Relaxed structures from a DFT study of one Li atom on free-standing graphene with a single C vacancy, at 4% biaxial tension

They can include metastable forms and reference structures, such as a clean host or a free molecule. Learned potentials proposed many of the starting structures, and made any amorphous part.

A slab (C71Li, net moment 1 μB), relaxed in r2SCAN+rVV10:
72
Lattice="15.3176 0 0 -7.6588 13.2655 0 0 0 14" pbc="T T F"
C 7.657 0 6.298
C 2.567 1.483 6.339
C 5.115 1.472 6.309
C 7.658 1.473 6.3
C 10.2 1.472 6.306
C 12.748 1.483 6.335
C 3.828 2.211 6.317
C 6.382 2.211 6.303
C 8.932 2.211 6.301
C 11.487 2.211 6.314
C -1.281 2.261 6.34
C 1.279 2.261 6.342
C -1.289 3.729 6.313
C 1.287 3.729 6.314
C 3.832 3.695 6.308
C 6.382 3.686 6.301
C 8.933 3.686 6.3
C 11.484 3.695 6.305
C -2.563 4.445 6.303
C -0.001 4.45 6.308
C 2.561 4.445 6.305
C 5.105 4.424 6.301
C 7.657 4.422 6.299
C 10.21 4.424 6.3
C -2.557 5.908 6.296
C -0.001 5.914 6.296
C 2.554 5.908 6.297
C 5.103 5.897 6.298
C 7.658 5.894 6.298
C 10.212 5.896 6.297
C -3.83 6.633 6.295
C -1.278 6.642 6.293
C 1.275 6.642 6.293
C 3.827 6.634 6.296
C 6.38 6.632 6.299
C 8.935 6.632 6.299
C -3.822 8.098 6.295
C -1.274 8.109 6.29
C 1.272 8.109 6.29
C 3.819 8.098 6.295
C 6.374 8.099 6.303
C 8.941 8.099 6.304
C -5.092 8.824 6.302
C -2.546 8.839 6.293
C -0.002 8.844 6.29
C 2.544 8.84 6.292
C 5.089 8.824 6.301
C 7.657 8.844 6.311
C -5.075 10.286 6.312
C -2.539 10.309 6.297
C -0.001 10.314 6.291
C 2.536 10.308 6.295
C 5.072 10.286 6.31
C 7.658 10.299 6.333
C -6.343 11.027 6.338
C -3.807 11.041 6.308
C 1.267 11.05 6.293
C 3.804 11.041 6.305
C 6.34 11.027 6.336
C -1.27 11.05 6.295
C -3.787 12.517 6.315
C -1.266 12.525 6.298
C 1.264 12.525 6.297
C 3.784 12.517 6.311
C -5.063 13.244 6.341
C 5.06 13.244 6.338
C -2.53 13.262 6.306
C 2.527 13.262 6.304
C -0.001 1.648 6.391
C -6.233 12.442 6.39
C 6.231 12.441 6.387
Li 7.656 13.264 7.71
